Computed properties of BaSr3AsGe3 (Pmm2)

BaSr3AsGe3 was modelled from Sr4SiGe3 (Pmm2; itself a constructed crystal) by replacing 25% of the Sr by Ba in an ordered pattern, then replacing Si by As.

How was it computed?
Our DFT code relaxed the cell in r2SCAN, with our DFT code's soft PAW datasets, plane waves to 500 eV, Gaussian smearing of 0.1 eV. A copy was also relaxed with PBEsol (our DFT code) and the machine-learned potential PET-MAD-S 1.6.

Computing times, on virtual CPUs of a shared Intel Xeon server
Method | k-points | One run
r2SCAN (our DFT code) | 9×8×3 | 3.5 min on 2 CPUs
PBEsol (our DFT code) | 9×8×3 | 3.3 min on 1 CPU
MS-PBEl (VASP) | 9×8×3 | not given
PET-MAD-S 1.6 | n/a | under 1 s on 1 CPU
One run is the wall time to compute the 8-atom cell from scratch, at fixed geometry with those k-points, plus any analysis of its bands, orbitals and charges, which differs between methods.

The density of states is a broadened average over interpolated bands, and can be 20% or more from the value at the Fermi level itself. A review of the runs doubts the volume per atom from r2SCAN (our DFT code), as the k-mesh, or the interpolation on it, may be too coarse.

Where are the atoms?
data_BaSr3AsGe3
_symmetry_space_group_name_H-M 'Pmm2'
_symmetry_Int_Tables_number 25
_cell_length_a 4.367
_cell_length_b 4.812
_cell_length_c 11.518
_cell_angle_alpha 90
_cell_angle_beta 90
_cell_angle_gamma 90
loop_
_atom_site_label
_atom_site_fract_x
_atom_site_fract_y
_atom_site_fract_z
As1 0.5 0.5 0.9198
Ge1 0 0 0.2973
Ge2 0 0.5 0.7914
Ge3 0.5 0 0.4362
Ba1 0 0 0.9995
Sr1 0 0.5 0.5002
Sr2 0.5 0 0.7253
Sr3 0.5 0.5 0.2348

What does the calculation predict?
Formation energy (eV/atom): r2SCAN gives −0.778, PBEsol gives −0.711, PET-MAD-S 1.6 gives −0.816
Volume per atom (Å³): r2SCAN gives 30.26, PBEsol gives 28.65, PET-MAD-S 1.6 gives 29.83
Bulk modulus (GPa): PBEsol gives 38, PET-MAD-S 1.6 gives 39
Density of states at E_F (states/eV per atom): r2SCAN gives 0.51, PBEsol gives 0.62
Shear modulus (GPa): PBEsol gives 25, PET-MAD-S 1.6 gives 25

It has no band gap in r2SCAN.

What is known of its stability?
At 0 K, r2SCAN finds no imaginary vibration at the zone centre.